Relaxed structures: P63/mmc MoTe2(0001) on Fm-3m PbSe(100)

5 cells of MoTe2(0001) on 3 of PbSe(100), with [1-100] along [001]; the film is strained by +4.0% and +0.1% in the plane and −1.3% along its normal. The learned potential PET-MAD placed the film on the substrate, for up to three pairs of terminations. DFT then relaxed up to 6 Å on each side of the interface, with the rest of the substrate held and the rest of the film rigid, and the same atoms of each slab alone.

The strained slab of P63/mmc MoTe2(0001) alone (20 Mo and 40 Te atoms), relaxed in r2SCAN+rVV10:
60
Lattice="4.3452 4.3452 0 -8.6904 4.3452 0 0 0 38.4" pbc="T T F"
Te 0.18 1.912 6.992
Te -5.904 3.649 6.992
Te -2.428 4.518 6.992
Te 1.049 5.387 6.992
Te -5.035 7.125 6.992
Mo -1.84 2.504 8.76
Mo 1.636 3.374 8.76
Mo -7.924 4.243 8.76
Mo -4.447 5.111 8.759
Mo -0.971 5.98 8.759
Te 0.178 1.913 10.529
Te -5.905 3.651 10.53
Te -2.429 4.52 10.53
Te 1.047 5.39 10.53
Te -5.035 7.127 10.529
Te -1.817 2.53 13.916
Te 1.66 3.399 13.916
Te -7.9 4.268 13.916
Te -4.424 5.137 13.916
Te -0.947 6.006 13.916
Mo 0.202 1.939 15.69
Mo -5.881 3.677 15.69
Mo -2.405 4.546 15.69
Mo 1.071 5.415 15.69
Mo -5.013 7.153 15.69
Te -1.818 2.528 17.464
Te 1.658 3.397 17.464
Te -7.901 4.266 17.464
Te -4.425 5.135 17.464
Te -0.949 6.004 17.464
Te 0.199 1.935 20.946
Te -5.885 3.673 20.946
Te -2.409 4.542 20.946
Te 1.068 5.411 20.946
Te -5.016 7.149 20.946
Mo -1.82 2.526 22.72
Mo 1.656 3.395 22.72
Mo -7.903 4.263 22.72
Mo -4.427 5.133 22.72
Mo -0.951 6.002 22.72
Te 0.2 1.933 24.491
Te -5.883 3.671 24.491
Te -2.407 4.541 24.491
Te 1.069 5.41 24.491
Te -5.014 7.148 24.491
Te -1.793 2.551 27.871
Te 1.684 3.42 27.871
Te -7.876 4.289 27.871
Te -4.4 5.158 27.871
Te -0.923 6.027 27.871
Mo 0.226 1.963 29.639
Mo -5.858 3.701 29.639
Mo -2.382 4.57 29.639
Mo 1.095 5.439 29.639
Mo -4.989 7.177 29.639
Te -1.79 2.551 31.409
Te 1.686 3.42 31.409
Te -7.873 4.289 31.409
Te -4.397 5.159 31.409
Te -0.921 6.028 31.409
